Relaxed structures: P-62m TaN(10-10) on F-43m AlAs(110)

6 cells of TaN(10-10) on 4 of AlAs(110), with [0001] along [001]; the film is strained by +2.9% and −2.5% in the plane and −0.5% along its normal. The learned potential PET-MAD placed the film on the substrate, for up to three pairs of terminations. DFT then relaxed up to 6 Å on each side of the interface, with the rest of the substrate held and the rest of the film rigid, and the same atoms of each slab alone.

The interface (36 Al, 36 As, 54 N and 54 Ta atoms), relaxed in r2SCAN+rVV10:
180
Lattice="0 5.6672 0 -16.0292 0 0 0 0 43.2" pbc="T T F"
As -14.03 4.08 6.613
As -10.022 4.08 6.613
As -6.015 4.08 6.613
As -2.008 4.08 6.613
Al -12.025 5.238 7.292
Al -8.018 5.238 7.292
Al -4.011 5.238 7.292
Al -0.003 5.238 7.292
Al -14.025 2.849 8.735
Al -10.018 2.849 8.735
Al -6.01 2.849 8.735
Al -2.003 2.849 8.735
As -12.023 1.425 8.848
As -8.015 1.425 8.848
As -4.008 1.425 8.848
As -0.001 1.425 8.848
As -14.025 4.222 10.812
As -10.017 4.222 10.812
As -6.01 4.222 10.812
As -2.003 4.222 10.812
Al -12.02 5.653 10.851
Al -8.013 5.653 10.851
Al -4.006 5.653 10.851
Al 0.002 5.653 10.851
As -12.022 1.417 12.834
As -8.015 1.417 12.834
As -4.007 1.417 12.834
As 0 1.417 12.834
Al -14.026 2.834 12.834
Al -10.018 2.834 12.834
Al -6.011 2.834 12.834
Al -2.004 2.834 12.834
Al -12.022 0 14.838
Al -8.015 0 14.838
Al -4.007 0 14.838
Al 0 0 14.838
As -14.026 4.25 14.838
As -10.018 4.25 14.838
As -6.011 4.25 14.838
As -2.004 4.25 14.838
As -12.022 1.417 16.841
As -8.015 1.417 16.841
As -4.007 1.417 16.841
As 0 1.417 16.841
Al -14.026 2.834 16.841
Al -10.018 2.834 16.841
Al -6.011 2.834 16.841
Al -2.004 2.834 16.841
As -1.942 4.306 18.748
Al -4.01 5.566 18.7
As -6.074 4.298 18.789
Al -16.007 0.06 18.913
Al -8.027 0.061 18.902
As -14.029 4.224 18.895
As -10.001 4.215 18.909
Al -12.019 5.664 18.935
As -4.013 1.607 20.355
Al -2.005 2.885 20.694
Al -5.938 2.943 20.785
Al -14.13 2.739 20.88
Al -9.957 2.712 20.895
As -7.856 1.395 21.023
As -0.123 1.358 21.032
As -12.036 1.365 21.069
Al -4.049 0.432 22.353
As -2.328 4.291 22.628
As -9.794 4.223 22.815
As -14.336 4.254 22.787
As -5.494 4.125 22.895
Al -7.465 5.502 22.983
Al -12.01 5.484 23.077
Al -0.508 0.142 23.333
Ta -3.611 2.721 24.749
Ta -14.309 2.718 24.945
Ta -9.289 2.722 24.946
Ta -3.627 5.534 24.858
N -12.258 5.597 24.948
N -7.394 5.606 24.902
N -12.383 2.732 25.035
N -7.359 2.739 24.985
N -1.696 2.727 25.014
Ta -14.307 5.564 25.03
Ta -9.386 5.589 25.019
N -1.644 5.597 24.98
Ta -6.648 1.333 26.297
Ta -6.643 4.143 26.294
Ta -1.186 1.335 26.41
Ta -1.186 4.142 26.395
Ta -11.887 1.341 26.455
N -4.928 2.731 26.453
Ta -11.876 4.14 26.456
N -4.948 5.562 26.477
N -15.56 2.735 26.623
N -15.565 5.564 26.639
N -10.274 2.743 26.729
N -10.3 5.574 26.781
N -7.585 2.74 27.647
N -2.279 2.731 27.643
N -7.594 5.567 27.625
N -2.279 5.567 27.627
N -12.954 2.736 27.701
N -12.959 5.567 27.666
Ta -3.909 1.316 27.793
Ta -3.907 4.147 27.795
Ta -14.557 1.319 27.9
Ta -9.193 1.321 27.925
Ta -14.557 4.148 27.898
Ta -9.192 4.154 27.928
N -4.476 2.734 29.34
N -4.479 5.568 29.339
N -15.178 2.736 29.39
Ta -11.881 2.735 29.412
N -9.809 2.737 29.401
Ta -6.535 2.734 29.378
Ta -1.22 2.734 29.382
N -15.178 5.567 29.388
Ta -11.887 5.562 29.4
N -9.812 5.569 29.405
Ta -6.539 5.565 29.37
Ta -1.223 5.561 29.376
Ta -14.582 1.32 30.878
Ta -9.239 1.32 30.878
Ta -3.896 1.32 30.878
Ta -14.582 4.154 30.878
Ta -9.239 4.154 30.878
Ta -3.896 4.154 30.878
N -12.962 2.728 31.127
N -7.619 2.728 31.127
N -2.276 2.728 31.127
N -12.962 5.562 31.127
N -7.619 5.562 31.127
N -2.276 5.562 31.127
N -15.635 2.726 32.111
N -10.291 2.726 32.111
N -4.949 2.726 32.111
N -15.635 5.56 32.111
N -10.291 5.56 32.111
N -4.949 5.56 32.111
Ta -11.905 1.313 32.368
Ta -6.562 1.313 32.368
Ta -1.219 1.313 32.368
Ta -11.905 4.147 32.368
Ta -6.562 4.147 32.368
Ta -1.219 4.147 32.368
Ta -14.559 2.726 33.842
Ta -9.216 2.726 33.842
Ta -3.873 2.726 33.842
Ta -14.559 5.56 33.842
Ta -9.216 5.56 33.842
Ta -3.873 5.56 33.842
N -12.49 2.729 33.879
N -7.147 2.729 33.879
N -1.804 2.729 33.879
N -12.49 5.563 33.879
N -7.147 5.563 33.879
N -1.804 5.563 33.879
Ta -11.852 1.313 35.366
Ta -6.509 1.313 35.366
Ta -1.166 1.313 35.366
Ta -11.852 4.147 35.366
Ta -6.509 4.147 35.366
Ta -1.166 4.147 35.366
N -15.585 2.73 35.698
N -10.242 2.73 35.698
N -4.899 2.73 35.698
N -15.585 5.564 35.698
N -10.242 5.564 35.698
N -4.899 5.564 35.698
Ta -14.343 1.317 36.627
Ta -9 1.317 36.627
Ta -3.657 1.317 36.627
N -12.853 2.73 36.636
N -7.51 2.73 36.636
N -2.167 2.73 36.636
Ta -14.343 4.151 36.627
Ta -9 4.151 36.627
Ta -3.657 4.151 36.627
N -12.853 5.563 36.636
N -7.51 5.563 36.636
N -2.167 5.563 36.636

The strained slab of P-62m TaN(10-10) alone (54 N and 54 Ta atoms), relaxed in r2SCAN+rVV10:
108
Lattice="0 5.6672 0 -16.0292 0 0 0 0 25.6" pbc="T T F"
Ta -14.42 2.732 6.957
N -12.509 2.732 7.035
Ta -9.077 2.732 6.957
N -7.167 2.732 7.035
Ta -3.734 2.732 6.957
N -1.823 2.732 7.035
Ta -14.42 5.566 6.957
N -12.509 5.566 7.035
Ta -9.077 5.566 6.957
N -7.167 5.566 7.035
Ta -3.734 5.566 6.957
N -1.823 5.566 7.035
Ta -11.909 1.315 8.406
Ta -6.566 1.315 8.406
Ta -1.223 1.315 8.406
Ta -11.909 4.149 8.406
Ta -6.566 4.149 8.406
Ta -1.223 4.149 8.406
N -15.574 2.732 8.631
N -10.231 2.732 8.631
N -4.888 2.732 8.631
N -15.574 5.566 8.631
N -10.231 5.566 8.631
N -4.888 5.566 8.631
N -12.932 2.732 9.7
N -7.589 2.732 9.7
N -2.246 2.732 9.7
N -12.932 5.566 9.7
N -7.589 5.566 9.7
N -2.246 5.566 9.7
Ta -14.55 1.316 9.91
Ta -9.207 1.316 9.91
Ta -3.864 1.316 9.91
Ta -14.55 4.149 9.91
Ta -9.207 4.149 9.91
Ta -3.864 4.149 9.91
N -15.148 2.733 11.411
Ta -11.873 2.73 11.423
N -9.805 2.733 11.411
Ta -6.53 2.73 11.423
N -4.462 2.733 11.411
Ta -1.187 2.73 11.423
N -15.148 5.567 11.411
Ta -11.873 5.564 11.423
N -9.805 5.567 11.411
Ta -6.53 5.564 11.423
N -4.462 5.567 11.411
Ta -1.187 5.564 11.423
Ta -14.563 1.318 12.911
Ta -9.22 1.318 12.911
Ta -3.876 1.318 12.911
Ta -14.563 4.152 12.911
Ta -9.22 4.152 12.911
Ta -3.876 4.152 12.911
N -12.943 2.726 13.16
N -7.6 2.726 13.16
N -2.257 2.726 13.16
N -12.943 5.56 13.16
N -7.6 5.56 13.16
N -2.257 5.56 13.16
N -15.615 2.724 14.144
N -10.272 2.724 14.144
N -4.929 2.724 14.144
N -15.615 5.558 14.144
N -10.272 5.558 14.144
N -4.929 5.558 14.144
Ta -11.886 1.311 14.402
Ta -6.543 1.311 14.402
Ta -1.2 1.311 14.402
Ta -11.886 4.145 14.402
Ta -6.543 4.145 14.402
Ta -1.2 4.145 14.402
Ta -14.54 2.724 15.875
N -12.471 2.728 15.912
Ta -9.197 2.724 15.875
N -7.128 2.728 15.912
Ta -3.854 2.724 15.875
N -1.785 2.728 15.912
Ta -14.54 5.558 15.875
N -12.471 5.561 15.912
Ta -9.197 5.558 15.875
N -7.128 5.561 15.912
Ta -3.854 5.558 15.875
N -1.785 5.561 15.912
Ta -11.833 1.312 17.399
Ta -6.49 1.312 17.399
Ta -1.147 1.312 17.399
Ta -11.833 4.145 17.399
Ta -6.49 4.145 17.399
Ta -1.147 4.145 17.399
N -15.566 2.728 17.731
N -10.223 2.728 17.731
N -4.88 2.728 17.731
N -15.566 5.562 17.731
N -10.223 5.562 17.731
N -4.88 5.562 17.731
Ta -14.324 1.315 18.66
Ta -8.981 1.315 18.66
Ta -3.638 1.315 18.66
N -12.834 2.728 18.669
N -7.491 2.728 18.669
N -2.147 2.728 18.669
Ta -14.324 4.149 18.66
Ta -8.981 4.149 18.66
Ta -3.638 4.149 18.66
N -12.834 5.561 18.669
N -7.491 5.561 18.669
N -2.147 5.561 18.669

The strained slab of P-62m TaN(10-10) alone (54 N and 54 Ta atoms), relaxed in r2SCAN+rVV10:
108
Lattice="0 5.6672 0 -16.0292 0 0 0 0 25.6" pbc="T T F"
N -14.408 1.379 6.577
N -9.065 1.379 6.577
N -3.722 1.379 6.577
N -14.408 4.212 6.577
N -9.065 4.212 6.577
N -3.722 4.212 6.577
Ta -15.684 2.796 6.986
Ta -10.341 2.796 6.986
Ta -4.998 2.796 6.986
Ta -15.684 5.629 6.986
Ta -10.341 5.629 6.986
Ta -4.998 5.629 6.986
Ta -13.197 1.379 8.234
Ta -7.854 1.379 8.234
Ta -2.511 1.379 8.234
Ta -13.197 4.213 8.234
Ta -7.854 4.213 8.234
Ta -2.511 4.213 8.234
N -11.152 1.379 8.377
N -5.809 1.379 8.377
N -0.466 1.379 8.377
N -11.152 4.212 8.377
N -5.809 4.212 8.377
N -0.466 4.212 8.377
Ta -15.887 2.795 9.849
Ta -10.544 2.795 9.848
Ta -5.201 2.795 9.849
Ta -15.887 5.629 9.849
Ta -10.544 5.629 9.848
Ta -5.201 5.629 9.848
N -14.234 1.38 10.032
N -8.891 1.38 10.032
N -3.548 1.38 10.032
N -14.234 4.213 10.032
N -8.891 4.213 10.032
N -3.548 4.213 10.032
N -11.601 1.378 11.069
N -6.258 1.378 11.069
N -0.915 1.378 11.069
N -11.601 4.212 11.069
N -6.258 4.212 11.069
N -0.915 4.212 11.069
Ta -13.211 2.798 11.29
Ta -7.868 2.798 11.29
Ta -2.525 2.798 11.29
Ta -13.211 5.631 11.29
Ta -7.868 5.631 11.29
Ta -2.525 5.631 11.29
Ta -15.864 1.371 12.797
N -13.805 1.386 12.8
Ta -10.521 1.371 12.797
N -8.462 1.386 12.8
Ta -5.178 1.371 12.797
N -3.119 1.386 12.8
Ta -15.864 4.205 12.797
N -13.805 4.219 12.8
Ta -10.521 4.205 12.797
N -8.462 4.219 12.8
Ta -5.178 4.205 12.797
N -3.119 4.219 12.8
Ta -13.208 2.799 14.305
Ta -7.865 2.799 14.305
Ta -2.522 2.799 14.305
Ta -13.208 5.633 14.305
Ta -7.865 5.633 14.305
Ta -2.522 5.633 14.305
N -11.588 1.378 14.531
N -6.245 1.378 14.531
N -0.901 1.378 14.531
N -11.588 4.211 14.531
N -6.245 4.211 14.531
N -0.901 4.211 14.531
N -14.247 1.379 15.56
N -8.904 1.379 15.56
N -3.561 1.379 15.56
N -14.247 4.213 15.56
N -8.904 4.213 15.56
N -3.561 4.213 15.56
Ta -15.873 2.796 15.76
Ta -10.53 2.796 15.76
Ta -5.187 2.796 15.76
Ta -15.873 5.63 15.76
Ta -10.53 5.63 15.76
Ta -5.187 5.63 15.76
Ta -13.158 1.379 17.32
N -11.104 1.378 17.282
Ta -7.815 1.379 17.32
N -5.761 1.378 17.282
Ta -2.472 1.379 17.32
N -0.418 1.378 17.282
Ta -13.158 4.212 17.32
N -11.104 4.212 17.282
Ta -7.815 4.212 17.32
N -5.761 4.212 17.282
Ta -2.472 4.212 17.32
N -0.418 4.212 17.282
Ta -15.612 2.797 18.628
Ta -10.269 2.797 18.628
Ta -4.926 2.797 18.628
Ta -15.612 5.63 18.628
Ta -10.269 5.63 18.628
Ta -4.926 5.63 18.628
N -14.246 1.379 18.958
N -8.903 1.379 18.958
N -3.56 1.379 18.958
N -14.246 4.213 18.958
N -8.903 4.213 18.958
N -3.56 4.213 18.958

The interface (36 Al, 36 As, 54 N and 54 Ta atoms), relaxed in r2SCAN+rVV10:
180
Lattice="0 5.6672 0 -16.0292 0 0 0 0 43.2" pbc="T T F"
As -14.03 4.08 6.509
As -10.022 4.08 6.509
As -6.015 4.08 6.509
As -2.008 4.08 6.509
Al -12.025 5.238 7.189
Al -8.018 5.238 7.189
Al -4.011 5.238 7.189
Al -0.003 5.238 7.189
Al -14.025 2.849 8.631
Al -10.018 2.849 8.631
Al -6.01 2.849 8.631
Al -2.003 2.849 8.631
As -12.023 1.425 8.744
As -8.015 1.425 8.744
As -4.008 1.425 8.744
As -0.001 1.425 8.744
As -14.025 4.222 10.708
As -10.017 4.222 10.708
As -6.01 4.222 10.708
As -2.003 4.222 10.708
Al -12.02 5.653 10.748
Al -8.013 5.653 10.748
Al -4.006 5.653 10.748
Al 0.002 5.653 10.748
As -12.022 1.417 12.73
As -8.015 1.417 12.73
As -4.007 1.417 12.73
As 0 1.417 12.73
Al -14.026 2.834 12.73
Al -10.018 2.834 12.73
Al -6.011 2.834 12.73
Al -2.004 2.834 12.73
Al -12.022 0 14.734
Al -8.015 0 14.734
Al -4.007 0 14.734
Al 0 0 14.734
As -14.026 4.25 14.734
As -10.018 4.25 14.734
As -6.011 4.25 14.734
As -2.004 4.25 14.734
As -12.022 1.417 16.738
As -8.015 1.417 16.738
As -4.007 1.417 16.738
As 0 1.417 16.738
Al -14.026 2.834 16.738
Al -10.018 2.834 16.738
Al -6.011 2.834 16.738
Al -2.004 2.834 16.738
Al -4.005 0.019 18.702
As -6.041 4.336 18.696
As -1.996 4.295 18.669
Al 0.001 5.651 18.716
Al -8.027 0.049 18.8
As -14.009 4.211 18.752
As -10.002 4.192 18.819
Al -12.006 5.61 18.777
As -4.024 1.725 20.431
Al -13.984 2.599 20.608
As -0.061 1.427 20.674
Al -1.982 3.004 20.722
Al -10.058 2.686 20.808
Al -6.001 3.054 20.754
As -7.919 1.486 20.859
As -12.025 1.139 20.953
Al -4.062 0.441 22.396
As -2.171 4.609 22.522
As -14.402 3.886 22.62
Al -0.038 0.172 22.78
As -5.725 4.344 22.829
Al -7.649 0.236 22.992
As -10.391 3.57 23.037
Al -12.194 5.38 23.16
Ta -14.449 2.045 24.829
Ta -3.758 4.825 24.791
N -12.817 0.583 24.863
Ta -3.716 1.998 24.917
Ta -9.184 2.054 24.889
Ta -14.479 4.889 24.917
Ta -9.188 4.864 24.932
N -7.519 0.636 24.959
N -12.895 3.442 25.126
N -7.656 3.433 25.118
N -2.228 0.602 25.162
N -2.245 3.382 25.211
N -4.929 0.596 25.944
N -4.946 3.418 25.947
N -15.592 0.636 26.031
N -10.294 0.629 25.999
N -15.612 3.43 25.971
N -10.304 3.431 26.057
Ta -11.889 2.034 26.287
Ta -6.539 2.029 26.264
Ta -1.17 2.022 26.334
Ta -11.88 4.843 26.324
Ta -6.514 4.853 26.255
Ta -1.182 4.852 26.325
Ta -3.874 0.596 27.735
Ta -3.871 3.433 27.737
Ta -14.553 0.614 27.791
N -12.484 0.615 27.779
Ta -9.212 0.611 27.774
N -7.132 0.606 27.751
N -1.788 0.6 27.814
Ta -14.549 3.444 27.76
N -12.485 3.434 27.809
Ta -9.201 3.442 27.773
N -7.123 3.443 27.773
N -1.788 3.443 27.822
Ta -11.882 2.024 29.288
Ta -6.531 2.025 29.266
Ta -1.189 2.025 29.299
Ta -11.878 4.861 29.289
Ta -6.535 4.859 29.264
Ta -1.189 4.858 29.298
N -15.604 0.606 29.543
N -10.262 0.609 29.53
N -4.913 0.604 29.51
N -15.597 3.44 29.526
N -10.26 3.438 29.531
N -4.909 3.438 29.511
N -12.931 0.613 30.511
N -7.588 0.613 30.511
N -2.244 0.613 30.511
N -12.931 3.447 30.511
N -7.588 3.447 30.511
N -2.244 3.447 30.511
Ta -14.55 2.019 30.761
Ta -9.207 2.019 30.761
Ta -3.864 2.019 30.761
Ta -14.55 4.853 30.761
Ta -9.207 4.853 30.761
Ta -3.864 4.853 30.761
Ta -11.846 0.607 32.243
Ta -6.503 0.607 32.243
Ta -1.16 0.607 32.243
Ta -11.846 3.441 32.243
Ta -6.503 3.441 32.243
Ta -1.16 3.441 32.243
N -15.141 0.605 32.27
N -9.797 0.605 32.27
N -4.454 0.605 32.27
N -15.141 3.438 32.27
N -9.797 3.438 32.27
N -4.454 3.438 32.27
Ta -14.533 2.021 33.76
Ta -9.189 2.021 33.76
Ta -3.846 2.021 33.76
Ta -14.533 4.855 33.76
Ta -9.189 4.855 33.76
Ta -3.846 4.855 33.76
N -12.908 0.606 33.961
N -7.565 0.606 33.961
N -2.222 0.606 33.961
N -12.908 3.44 33.961
N -7.565 3.44 33.961
N -2.222 3.44 33.961
N -15.556 0.607 35.06
N -10.213 0.607 35.06
N -4.87 0.607 35.06
N -15.556 3.441 35.06
N -10.213 3.441 35.06
N -4.87 3.441 35.06
Ta -11.898 2.021 35.267
Ta -6.555 2.021 35.267
Ta -1.212 2.021 35.267
Ta -11.898 4.855 35.267
Ta -6.555 4.855 35.267
Ta -1.212 4.855 35.267
N -12.538 0.605 36.638
N -7.195 0.605 36.638
N -1.851 0.605 36.638
N -12.538 3.438 36.638
N -7.195 3.438 36.638
N -1.851 3.438 36.638
Ta -14.427 0.604 36.743
Ta -9.084 0.604 36.743
Ta -3.74 0.604 36.743
Ta -14.427 3.438 36.743
Ta -9.084 3.438 36.743
Ta -3.74 3.438 36.743

The strained slab of P-62m TaN(10-10) alone (54 N and 54 Ta atoms), relaxed in r2SCAN+rVV10:
108
Lattice="0 5.6672 0 -16.0292 0 0 0 0 25.6" pbc="T T F"
Ta -14.495 1.979 6.893
Ta -9.152 1.979 6.893
Ta -3.809 1.979 6.893
Ta -14.495 4.812 6.893
Ta -9.152 4.812 6.893
Ta -3.809 4.812 6.893
N -13.005 0.561 7.023
N -7.662 0.561 7.023
N -2.319 0.561 7.023
N -13.005 3.395 7.023
N -7.662 3.395 7.023
N -2.319 3.395 7.023
N -15.71 0.561 7.884
N -10.367 0.561 7.884
N -5.024 0.561 7.884
N -15.71 3.395 7.884
N -10.367 3.395 7.884
N -5.024 3.395 7.884
Ta -11.938 1.978 8.227
Ta -6.595 1.978 8.228
Ta -1.252 1.978 8.228
Ta -11.938 4.812 8.228
Ta -6.595 4.812 8.228
Ta -1.252 4.812 8.227
Ta -14.634 0.56 9.69
N -12.56 0.561 9.718
Ta -9.291 0.56 9.69
N -7.217 0.561 9.718
Ta -3.948 0.561 9.69
N -1.873 0.561 9.718
Ta -14.634 3.394 9.69
N -12.56 3.395 9.718
Ta -9.291 3.394 9.69
N -7.217 3.395 9.718
Ta -3.948 3.394 9.69
N -1.873 3.395 9.718
Ta -11.95 1.979 11.212
Ta -6.607 1.979 11.212
Ta -1.264 1.979 11.212
Ta -11.95 4.813 11.212
Ta -6.607 4.813 11.212
Ta -1.264 4.813 11.212
N -15.675 0.559 11.455
N -10.332 0.559 11.455
N -4.989 0.559 11.455
N -15.675 3.393 11.455
N -10.332 3.393 11.455
N -4.989 3.393 11.455
N -13.003 0.566 12.441
N -7.66 0.566 12.441
N -2.317 0.566 12.441
N -13.003 3.4 12.441
N -7.66 3.4 12.441
N -2.317 3.4 12.441
Ta -14.622 1.972 12.69
Ta -9.279 1.972 12.69
Ta -3.936 1.972 12.69
Ta -14.622 4.806 12.69
Ta -9.279 4.806 12.69
Ta -3.936 4.806 12.69
N -15.213 0.558 14.199
Ta -11.918 0.56 14.172
N -9.87 0.558 14.199
Ta -6.575 0.56 14.172
N -4.527 0.558 14.199
Ta -1.232 0.56 14.172
N -15.213 3.392 14.199
Ta -11.918 3.394 14.172
N -9.87 3.392 14.199
Ta -6.575 3.394 14.172
N -4.527 3.392 14.199
Ta -1.232 3.394 14.172
Ta -14.605 1.974 15.689
Ta -9.262 1.974 15.689
Ta -3.919 1.974 15.689
Ta -14.605 4.808 15.689
Ta -9.262 4.808 15.689
Ta -3.919 4.808 15.689
N -12.98 0.559 15.89
N -7.637 0.559 15.89
N -2.294 0.559 15.89
N -12.98 3.393 15.89
N -7.637 3.393 15.89
N -2.294 3.393 15.89
N -15.629 0.56 16.989
N -10.286 0.56 16.989
N -4.943 0.56 16.989
N -15.629 3.394 16.989
N -10.286 3.394 16.989
N -4.943 3.394 16.989
Ta -11.97 1.974 17.197
Ta -6.627 1.974 17.197
Ta -1.284 1.974 17.197
Ta -11.97 4.808 17.197
Ta -6.627 4.808 17.197
Ta -1.284 4.808 17.197
N -12.61 0.558 18.567
N -7.267 0.558 18.567
N -1.924 0.558 18.567
N -12.61 3.392 18.567
N -7.267 3.392 18.567
N -1.924 3.392 18.567
Ta -14.499 0.557 18.672
Ta -9.156 0.557 18.672
Ta -3.813 0.557 18.672
Ta -14.499 3.391 18.672
Ta -9.156 3.391 18.672
Ta -3.813 3.391 18.672
